Relaxed surfaces of InTi4N3 (P63/mmc)

Miller indices refer to the conventional cell with roughly a = 3.0 Å, c = 23.9 Å. A slab's termination, or an adsorbate's site, needn't be the most stable one. Unless it was free, the lattice is the bulk crystal's, which may come from another functional.

A (0001) slab with F added as an adsorbate (1 F, 8 In, 24 N and 32 Ti atoms), relaxed in r2SCAN with the first 34 atoms held:
65
Lattice="3.0204 5.2315 0 -3.0204 5.2315 0 0 0 38.6085" pbc="T T F"
In -1.51 5.123 6.132
In 1.51 5.123 6.132
Ti 0 5.183 8.546
Ti -1.51 7.785 8.496
Ti 1.51 7.785 8.496
Ti 0 10.414 8.546
N 0 3.421 9.615
N 0 8.652 9.615
N -1.51 6.065 9.66
N 1.51 6.065 9.66
Ti 0 1.701 10.835
Ti -1.51 4.308 10.832
Ti 1.51 4.308 10.832
Ti 0 6.933 10.835
N 0 5.181 12.086
N -1.51 7.797 12.085
N 1.51 7.797 12.085
N 0 10.412 12.086
Ti 0 3.438 13.327
Ti -1.51 6.052 13.329
Ti 1.51 6.052 13.329
Ti 0 8.67 13.327
N 0 1.692 14.532
N -1.51 4.308 14.533
N 1.51 4.308 14.533
N 0 6.924 14.532
Ti 0 5.179 15.645
Ti -1.51 7.795 15.644
Ti 1.51 7.795 15.644
Ti 0 10.41 15.645
In 0 3.436 18.054
In -1.51 6.051 18.054
In 1.51 6.051 18.054
In 0 8.667 18.054
Ti 0.001 5.182 20.466
Ti -1.51 7.799 20.466
Ti 1.51 7.798 20.465
Ti -0.001 10.413 20.466
N 0 1.696 21.574
N -1.51 4.312 21.578
N 1.51 4.312 21.576
N 0 6.927 21.574
Ti 0.002 3.441 22.783
Ti -1.51 6.061 22.785
Ti 1.51 6.057 22.787
Ti -0.002 8.672 22.783
N -0.001 5.186 24.027
N -1.51 7.8 24.027
N 1.51 7.804 24.025
N 0.001 10.417 24.027
Ti -0.01 1.701 25.277
Ti -1.51 4.317 25.266
Ti 1.51 4.327 25.275
Ti 0.01 6.932 25.277
N -0.013 3.45 26.474
N -1.51 6.042 26.494
N 1.51 6.057 26.451
N 0.013 8.681 26.474
Ti 0.033 5.177 27.606
Ti 2.987 5.177 27.606
Ti -1.51 7.806 27.557
Ti 1.51 7.771 27.605
F -1.51 4.416 28.792
In 0.032 2.053 30.041
In -0.032 7.284 30.041

A (0001) slab with F added as an adsorbate (1 F, 8 In, 24 N and 32 Ti atoms), relaxed in r2SCAN with the first 34 atoms held:
65
Lattice="3.0204 5.2315 0 -3.0204 5.2315 0 0 0 38.6085" pbc="T T F"
In -1.51 5.123 6.132
In 1.51 5.123 6.132
Ti 0 5.183 8.546
Ti -1.51 7.785 8.496
Ti 1.51 7.785 8.496
Ti 0 10.414 8.546
N 0 3.421 9.615
N 0 8.652 9.615
N -1.51 6.065 9.66
N 1.51 6.065 9.66
Ti 0 1.701 10.835
Ti -1.51 4.308 10.832
Ti 1.51 4.308 10.832
Ti 0 6.933 10.835
N 0 5.181 12.086
N -1.51 7.797 12.085
N 1.51 7.797 12.085
N 0 10.412 12.086
Ti 0 3.438 13.327
Ti -1.51 6.052 13.329
Ti 1.51 6.052 13.329
Ti 0 8.67 13.327
N 0 1.692 14.532
N -1.51 4.308 14.533
N 1.51 4.308 14.533
N 0 6.924 14.532
Ti 0 5.179 15.645
Ti -1.51 7.795 15.644
Ti 1.51 7.795 15.644
Ti 0 10.41 15.645
In 0 3.436 18.054
In -1.51 6.051 18.054
In 1.51 6.051 18.054
In 0 8.667 18.054
Ti 0 5.17 20.464
Ti -1.51 7.785 20.464
Ti 1.51 7.785 20.464
Ti 0 10.4 20.465
N 0 1.682 21.574
N -1.509 4.297 21.575
N 1.509 4.297 21.575
N 0 6.913 21.575
Ti 0 3.426 22.781
Ti -1.51 6.043 22.782
Ti 1.51 6.043 22.782
Ti 0 8.657 22.78
N 0 5.169 24.021
N -1.512 7.785 24.021
N 1.512 7.785 24.021
N 0 10.401 24.019
Ti 0 1.664 25.281
Ti -1.521 4.309 25.279
Ti 1.521 4.309 25.279
Ti 0 6.911 25.253
N 0 3.44 26.432
N 0 8.674 26.441
N -1.517 6.022 26.495
N 1.517 6.022 26.495
Ti -1.512 7.791 27.522
Ti 1.512 7.791 27.522
Ti 0 5.167 27.577
Ti 0 10.381 27.764
F 0 10.379 29.7
In 0 2.455 29.962
In 0 7.778 29.964

A (0001) slab (8 In, 24 N and 32 Ti atoms), relaxed in r2SCAN with the first 34 atoms held:
64
Lattice="3.0204 5.2315 0 -3.0204 5.2315 0 0 0 38.6085" pbc="T T F"
In -1.51 5.123 6.132
In 1.51 5.123 6.132
Ti 0 5.183 8.546
Ti -1.51 7.785 8.496
Ti 1.51 7.785 8.496
Ti 0 10.414 8.546
N 0 3.421 9.615
N 0 8.652 9.615
N -1.51 6.065 9.66
N 1.51 6.065 9.66
Ti 0 1.701 10.835
Ti -1.51 4.308 10.832
Ti 1.51 4.308 10.832
Ti 0 6.933 10.835
N 0 5.181 12.086
N -1.51 7.797 12.085
N 1.51 7.797 12.085
N 0 10.412 12.086
Ti 0 3.438 13.327
Ti -1.51 6.052 13.329
Ti 1.51 6.052 13.329
Ti 0 8.67 13.327
N 0 1.692 14.532
N -1.51 4.308 14.533
N 1.51 4.308 14.533
N 0 6.924 14.532
Ti 0 5.179 15.645
Ti -1.51 7.795 15.644
Ti 1.51 7.795 15.644
Ti 0 10.41 15.645
In 0 3.436 18.054
In -1.51 6.051 18.054
In 1.51 6.051 18.054
In 0 8.667 18.054
Ti 0 5.174 20.465
Ti -1.51 7.79 20.463
Ti 1.51 7.79 20.463
Ti 0 10.406 20.465
N 0 1.686 21.574
N -1.51 4.301 21.575
N 1.51 4.301 21.575
N 0 6.918 21.574
Ti 0 3.428 22.78
Ti -1.51 6.047 22.782
Ti 1.51 6.046 22.782
Ti 0 8.659 22.78
N 0 5.172 24.023
N -1.51 7.787 24.022
N 1.51 7.787 24.022
N 0 10.403 24.023
Ti 0 1.682 25.273
Ti -1.51 4.306 25.272
Ti 1.51 4.306 25.272
Ti 0 6.913 25.273
N 0 3.438 26.449
N 0 8.67 26.449
N -1.51 6.025 26.495
N 1.51 6.026 26.495
Ti 0.001 5.158 27.612
Ti -1.51 7.787 27.561
Ti 1.51 7.786 27.561
Ti -0.001 10.39 27.612
In 0 2.486 29.975
In 0 7.718 29.975
